Relaxed structures from a DFT study of gaseous MoCl4Br; name: bromotetrachloromolybdenum

They can include metastable forms and fragments. An ion may have rearranged or come apart. Learned potentials proposed many of the starting structures.

The neutral form of MoCl4Br (1 Br, 4 Cl and 1 Mo atoms, doublet), relaxed in ωB97X-D3(BJ):
6
pbc="F F F"
Mo -0.044 0.055 0.027
Cl 1.328 0.042 1.848
Cl -1.325 -0.273 -1.829
Cl -0.603 2.159 0.245
Cl -1.214 -1.563 1.012
Br 1.858 -0.421 -1.303

The cation of MoCl4Br (1 Br, 4 Cl and 1 Mo atoms, charge +1, singlet), relaxed in ωB97X-D3(BJ):
6
pbc="F F F"
Mo 0.009 -0.002 -0.007
Cl 0.818 0.251 2.036
Cl -1.653 -0.068 -1.465
Cl -0.293 2.186 0.007
Cl -0.732 -1.96 0.695
Br 1.851 -0.407 -1.267

The anion of MoCl4Br (1 Br, 4 Cl and 1 Mo atoms, charge -1, triplet), relaxed in ωB97X-D3(BJ):
6
pbc="F F F"
Mo 0.012 0.023 0.01
Cl -2.022 0.803 0.614
Cl 1.025 1.982 0.891
Cl 0.852 0.503 -2.034
Cl 1.207 -1.249 1.447
Br -1.073 -2.062 -0.929
